Relaxed crystal structures

Ta3N2 (P63/mmc), relaxed in r2SCAN:
{"group": "P6_3/mmc", "cell": {"a": 2.962, "c": 16.055}, "sites": [["Ta", "2b", 0, 0, 0.25], ["Ta", "4f", "1/3", "2/3", 0.0763], ["N", "4f", "1/3", "2/3", 0.6649]]}

Ta3N2 (P63/mcm), relaxed in r2SCAN:
{"group": "P6_3/mcm", "cell": {"a": 5.154, "c": 10.717}, "sites": [["Ta", "12k", 0.3437, 0, 0.1147], ["N", "6g", 0.6698, 0, 0.25], ["N", "2b", 0, 0, 0]]}

Ta3N2 (C2/m), relaxed in r2SCAN:
{"group": "C2/m", "cell": {"a": 5.292, "b": 9.066, "c": 5.382, "beta": 108.84}, "sites": [["Ta", "4i", 0.2316, 0, 0.2383], ["Ta", "8j", 0.2469, 0.3282, 0.2362], ["N", "2b", 0, 0.5, 0], ["N", "2c", 0, 0, 0.5], ["N", "4h", 0, 0.6612, 0.5]]}

Ta3N2 (P63/mmc), relaxed in r2SCAN:
{"group": "P6_3/mmc", "cell": {"a": 2.95, "c": 16.488}, "sites": [["Ta", "2c", "1/3", "2/3", 0.25], ["Ta", "4f", "1/3", "2/3", 0.0754], ["N", "4e", 0, 0, 0.1632]]}

Ta3N2 (P63/mmc), relaxed in r2SCAN:
{"group": "P6_3/mmc", "cell": {"a": 2.986, "c": 15.843}, "sites": [["Ta", "2d", "1/3", "2/3", 0.75], ["Ta", "4f", "1/3", "2/3", 0.0765], ["N", "4e", 0, 0, 0.1635]]}

Ta3N2 (Pbcn), relaxed in r2SCAN:
{"group": "Pbcn", "cell": {"a": 8.161, "b": 5.352, "c": 5.638}, "sites": [["N", "8d", 0.0922, 0.7387, 0.0576], ["Ta", "8d", 0.826, 0.6091, 0.0845], ["Ta", "4c", 0, 0.0625, 0.25]]}

Ta3N2 (P-31m), relaxed in r2SCAN:
{"group": "P-31m", "cell": {"a": 5.199, "c": 41.925}, "sites": [["Ta", "6k", 0.3338, 0, 0.0294], ["Ta", "6k", 0.6658, 0, 0.0901], ["Ta", "6k", 0.3334, 0, 0.1489], ["Ta", "6k", 0.667, 0, 0.2093], ["Ta", "6k", 0.3334, 0, 0.268], ["Ta", "6k", 0.6606, 0, 0.3298], ["Ta", "6k", 0.6674, 0, 0.3985], ["Ta", "6k", 0.6667, 0, 0.4667], ["N", "1a", 0, 0, 0], ["N", "4h", "1/3", "2/3", 0.0597], ["N", "2e", 0, 0, 0.1195], ["N", "4h", "1/3", "2/3", 0.1792], ["N", "2e", 0, 0, 0.2386], ["N", "4h", "1/3", "2/3", 0.299], ["N", "2e", 0, 0, 0.3636], ["N", "4h", "1/3", "2/3", 0.3654], ["N", "2e", 0, 0, 0.4327], ["N", "4h", "1/3", "2/3", 0.4326], ["N", "1b", 0, 0, 0.5], ["N", "2d", "1/3", "2/3", 0.5]]}

Ta3N2 (P63/mcm), relaxed in r2SCAN:
{"group": "P6_3/mcm", "cell": {"a": 5.19, "c": 21.099}, "sites": [["Ta", "12k", 0.3334, 0, 0.0583], ["Ta", "12k", 0.6621, 0, 0.1813], ["N", "2b", 0, 0, 0], ["N", "8h", "1/3", "2/3", 0.1199], ["N", "2a", 0, 0, 0.25], ["N", "4c", "1/3", "2/3", 0.25]]}

Ta3N2 (P31m), relaxed in r2SCAN:
{"group": "P31m", "cell": {"a": 5.199, "c": 41.917}, "sites": [["Ta", "3c", 0.6606, 0, 0], ["Ta", "3c", 0.3334, 0, 0.0618], ["Ta", "3c", 0.667, 0, 0.1205], ["Ta", "3c", 0.3335, 0, 0.1809], ["Ta", "3c", 0.6659, 0, 0.2397], ["Ta", "3c", 0.3338, 0, 0.3004], ["Ta", "3c", 0.6662, 0, 0.3593], ["Ta", "3c", 0.3341, 0, 0.4199], ["Ta", "3c", 0.6665, 0, 0.4787], ["Ta", "3c", 0.3327, 0, 0.5391], ["Ta", "3c", 0.6662, 0, 0.5979], ["Ta", "3c", 0.3386, 0, 0.6597], ["Ta", "3c", 0.6666, 0, 0.7264], ["Ta", "3c", 0.6668, 0, 0.7946], ["Ta", "3c", 0.6667, 0, 0.863], ["Ta", "3c", 0.6674, 0, 0.9314], ["N", "2b", "1/3", "2/3", 0.0308], ["N", "1a", 0, 0, 0.0912], ["N", "2b", "1/3", "2/3", 0.1507], ["N", "1a", 0, 0, 0.2104], ["N", "2b", "1/3", "2/3", 0.2701], ["N", "1a", 0, 0, 0.3298], ["N", "2b", "1/3", "2/3", 0.3896], ["N", "1a", 0, 0, 0.4493], ["N", "2b", "1/3", "2/3", 0.509], ["N", "1a", 0, 0, 0.5686], ["N", "2b", "1/3", "2/3", 0.6289], ["N", "1a", 0, 0, 0.6922], ["N", "2b", "1/3", "2/3", 0.6942], ["N", "1a", 0, 0, 0.7605], ["N", "2b", "1/3", "2/3", 0.7606], ["N", "1a", 0, 0, 0.8288], ["N", "2b", "1/3", "2/3", 0.8288], ["N", "1a", 0, 0, 0.8971], ["N", "2b", "1/3", "2/3", 0.8971], ["N", "1a", 0, 0, 0.9662], ["N", "2b", "1/3", "2/3", 0.9644]]}

Ta3N2 (P31m), relaxed in r2SCAN:
{"group": "P31m", "cell": {"a": 5.192, "c": 39.475}, "sites": [["Ta", "3c", 0.6606, 0, 0], ["Ta", "3c", 0.3337, 0, 0.0658], ["Ta", "3c", 0.6669, 0, 0.1282], ["Ta", "3c", 0.3337, 0, 0.1925], ["Ta", "3c", 0.6658, 0, 0.255], ["Ta", "3c", 0.3338, 0, 0.3195], ["Ta", "3c", 0.6662, 0, 0.382], ["Ta", "3c", 0.3337, 0, 0.4465], ["Ta", "3c", 0.6662, 0, 0.5091], ["Ta", "3c", 0.3346, 0, 0.5735], ["Ta", "3c", 0.6701, 0, 0.6366], ["Ta", "3c", 0.6661, 0, 0.7093], ["Ta", "3c", 0.6666, 0, 0.7819], ["Ta", "3c", 0.6667, 0, 0.8545], ["Ta", "3c", 0.6674, 0, 0.9271], ["N", "2b", "1/3", "2/3", 0.0327], ["N", "1a", 0, 0, 0.097], ["N", "2b", "1/3", "2/3", 0.1603], ["N", "1a", 0, 0, 0.2238], ["N", "2b", "1/3", "2/3", 0.2873], ["N", "1a", 0, 0, 0.3507], ["N", "2b", "1/3", "2/3", 0.4142], ["N", "1a", 0, 0, 0.4778], ["N", "2b", "1/3", "2/3", 0.5413], ["N", "1a", 0, 0, 0.6043], ["N", "1a", 0, 0, 0.6741], ["N", "2b", "1/3", "2/3", 0.6729], ["N", "1a", 0, 0, 0.7455], ["N", "2b", "1/3", "2/3", 0.7456], ["N", "1a", 0, 0, 0.8181], ["N", "2b", "1/3", "2/3", 0.8181], ["N", "1a", 0, 0, 0.8906], ["N", "2b", "1/3", "2/3", 0.8907], ["N", "1a", 0, 0, 0.9641], ["N", "2b", "1/3", "2/3", 0.9622]]}

Ta3N2 (I4/mmm), relaxed in r2SCAN:
{"group": "I4/mmm", "cell": {"a": 3.066, "c": 12.926}, "sites": [["Ta", "2a", 0, 0, 0], ["Ta", "4e", 0, 0, 0.35], ["N", "4e", 0, 0, 0.1766]]}

Ta3N2 (Pmn21), relaxed in r2SCAN:
{"group": "Pmn2_1", "cell": {"a": 2.951, "b": 62.999, "c": 5.282}, "sites": [["Ta", "2a", 0, 0.0011, 0.3355], ["Ta", "2a", 0, 0.0386, 0.6642], ["Ta", "2a", 0, 0.0804, 0.3346], ["Ta", "2a", 0, 0.1179, 0.664], ["Ta", "2a", 0, 0.1598, 0.3358], ["Ta", "2a", 0, 0.1973, 0.6641], ["Ta", "2a", 0, 0.2389, 0.3338], ["Ta", "2a", 0, 0.2763, 0.6644], ["Ta", "2a", 0, 0.3186, 0.3389], ["Ta", "2a", 0, 0.3638, 0.3319], ["Ta", "2a", 0, 0.4091, 0.333], ["Ta", "2a", 0, 0.4545, 0.3331], ["Ta", "2a", 0, 0.5, 0.3331], ["Ta", "2a", 0, 0.5455, 0.3331], ["Ta", "2a", 0, 0.591, 0.333], ["Ta", "2a", 0, 0.6366, 0.3331], ["Ta", "2a", 0, 0.6827, 0.331], ["Ta", "2a", 0, 0.7214, 0.6629], ["Ta", "2a", 0, 0.763, 0.3345], ["Ta", "2a", 0, 0.8006, 0.6639], ["Ta", "2a", 0, 0.8424, 0.3356], ["Ta", "2a", 0, 0.8798, 0.6642], ["Ta", "2a", 0, 0.9218, 0.3347], ["Ta", "2a", 0, 0.9593, 0.6641], ["N", "2a", 0, 0.0198, -0.0002], ["N", "2a", 0, 0.0992, -0.0005], ["N", "2a", 0, 0.1785, -0.0003], ["N", "2a", 0, 0.2577, -0.0006], ["N", "2a", 0, 0.3405, 0.0021], ["N", "2a", 0, 0.3862, -0.0013], ["N", "2a", 0, 0.4318, -0.0004], ["N", "2a", 0, 0.4773, -0.0002], ["N", "2a", 0, 0.5227, -0.0002], ["N", "2a", 0, 0.5682, 0], ["N", "2a", 0, 0.6136, 0.0001], ["N", "2a", 0, 0.6584, -0.0022], ["N", "2a", 0, 0.7022, -0.0015], ["N", "2a", 0, 0.7818, -0.0001], ["N", "2a", 0, 0.8611, 0], ["N", "2a", 0, 0.9405, -0.0006]]}

Ta3N2 (Cm), relaxed in r2SCAN:
{"group": "Cm", "cell": {"a": 5.209, "b": 9.022, "c": 41.863, "beta": 92.38}, "sites": [["Ta", "2a", 0.6667, 0, 0], ["Ta", "4b", 0.6329, 0.3446, 0], ["Ta", "2a", 0.3286, 0, 0.0587], ["Ta", "4b", 0.3314, 0.3343, 0.0587], ["Ta", "2a", 0.6833, 0, 0.1179], ["Ta", "4b", 0.6834, 0.3333, 0.1179], ["Ta", "2a", 0.3696, 0, 0.1784], ["Ta", "4b", 0.3704, 0.3336, 0.1784], ["Ta", "2a", 0.7227, 0, 0.2372], ["Ta", "4b", 0.7235, 0.3331, 0.2372], ["Ta", "2a", 0.4104, 0, 0.2979], ["Ta", "4b", 0.41, 0.3332, 0.2979], ["Ta", "2a", 0.7626, 0, 0.3567], ["Ta", "4b", 0.7632, 0.3331, 0.3567], ["Ta", "2a", 0.4507, 0, 0.4174], ["Ta", "4b", 0.4496, 0.3329, 0.4174], ["Ta", "2a", 0.8028, 0, 0.4763], ["Ta", "4b", 0.803, 0.3333, 0.4763], ["Ta", "2a", 0.4893, 0, 0.5367], ["Ta", "4b", 0.49, 0.3336, 0.5367], ["Ta", "2a", 0.843, 0, 0.5954], ["Ta", "4b", 0.8423, 0.3335, 0.5954], ["Ta", "2a", 0.5362, 0, 0.6572], ["Ta", "4b", 0.5268, 0.3302, 0.6572], ["Ta", "2a", 0.552, 0, 0.726], ["Ta", "4b", 0.5532, 0.3337, 0.726], ["Ta", "2a", 0.5757, 0, 0.7944], ["Ta", "4b", 0.5756, 0.3334, 0.7944], ["Ta", "2a", 0.5985, 0, 0.8629], ["Ta", "4b", 0.5984, 0.3334, 0.8629], ["Ta", "2a", 0.6199, 0, 0.9314], ["Ta", "4b", 0.622, 0.3326, 0.9314], ["N", "4b", -0.0129, 0.3334, 0.0288], ["N", "2a", 0.007, 0, 0.0885], ["N", "4b", 0.0268, 0.3333, 0.1482], ["N", "2a", 0.0467, 0, 0.2078], ["N", "4b", 0.0667, 0.3333, 0.2676], ["N", "2a", 0.0866, 0, 0.3273], ["N", "4b", 0.1065, 0.3333, 0.387], ["N", "2a", 0.1264, 0, 0.4468], ["N", "4b", 0.1463, 0.3333, 0.5065], ["N", "2a", 0.1662, 0, 0.566], ["N", "4b", 0.1863, 0.3333, 0.6264], ["N", "2a", 0.2079, 0, 0.6911], ["N", "4b", 0.2085, 0.3333, 0.693], ["N", "2a", 0.231, 0, 0.7604], ["N", "4b", 0.231, 0.3333, 0.7603], ["N", "2a", 0.2537, 0, 0.8288], ["N", "4b", 0.2537, 0.3333, 0.8288], ["N", "2a", 0.2767, 0, 0.8972], ["N", "4b", 0.2765, 0.3333, 0.8972], ["N", "2a", 0.2967, 0, 0.9649], ["N", "4b", 0.3004, 0.3346, 0.9649]]}

Ta3N2 (P321), relaxed in r2SCAN:
{"group": "P321", "cell": {"a": 5.186, "c": 31.665}, "sites": [["Ta", "3e", 0.3334, 0, 0], ["Ta", "3f", 0.3324, 0, 0.5], ["Ta", "6g", -0.0007, 0.3333, 0.0906], ["Ta", "6g", 0.0057, 0.3332, 0.1815], ["Ta", "6g", 0, 0.3334, 0.6584], ["Ta", "6g", -0.0011, 0.6668, 0.7362], ["Ta", "6g", -0.0011, 0.6652, 0.5784], ["N", "2c", 0, 0, 0.0452], ["N", "2c", 0, 0, 0.1344], ["N", "2c", 0, 0, 0.2223], ["N", "2c", 0, 0, 0.3816], ["N", "2d", "1/3", "2/3", 0.0453], ["N", "2d", "1/3", "2/3", 0.1344], ["N", "2d", "1/3", "2/3", 0.2224], ["N", "2d", "1/3", "2/3", 0.3814], ["N", "2d", "1/3", "2/3", 0.5395], ["N", "2d", "1/3", "2/3", 0.6975], ["N", "2d", "1/3", "2/3", 0.8633], ["N", "2d", "1/3", "2/3", 0.9548]]}
